Relaxed crystal structures

CsCO (I4/mmm), relaxed in r2SCAN:
{"group": "I4/mmm", "cell": {"a": 4.371, "c": 13.506}, "sites": [["Cs", "4e", 0, 0, 0.3617], ["C", "4e", 0, 0, 0.0457], ["O", "4e", 0, 0, 0.1415]]}

CsHgF (P4/nmm), relaxed in r2SCAN:
{"group": "P4/nmm", "origin": 2, "cell": {"a": 4.189, "c": 10.094}, "sites": [["Cs", "2c", 0.25, 0.25, 0.6536], ["Hg", "2c", 0.25, 0.25, 0.0696], ["F", "2c", 0.25, 0.25, 0.3645]]}

CsHgCl (P63/mmc), relaxed in r2SCAN:
{"group": "P6_3/mmc", "cell": {"a": 6.079, "c": 6.912}, "sites": [["Hg", "2a", 0, 0, 0], ["Cs", "2c", "1/3", "2/3", 0.25], ["Cl", "2d", "1/3", "2/3", 0.75]]}

CsAuS (Cmcm), no spin, relaxed in r2SCAN:
{"group": "Cmcm", "cell": {"a": 7.043, "b": 8.51, "c": 6.806}, "sites": [["Cs", "4c", 0, 0.6255, 0.25], ["Au", "4a", 0, 0, 0], ["S", "4c", 0, 0.1854, 0.25]]}

CsHgBr (P63/mmc), relaxed in r2SCAN:
{"group": "P6_3/mmc", "cell": {"a": 6.259, "c": 7.191}, "sites": [["Hg", "2a", 0, 0, 0], ["Cs", "2c", "1/3", "2/3", 0.25], ["Br", "2d", "1/3", "2/3", 0.75]]}
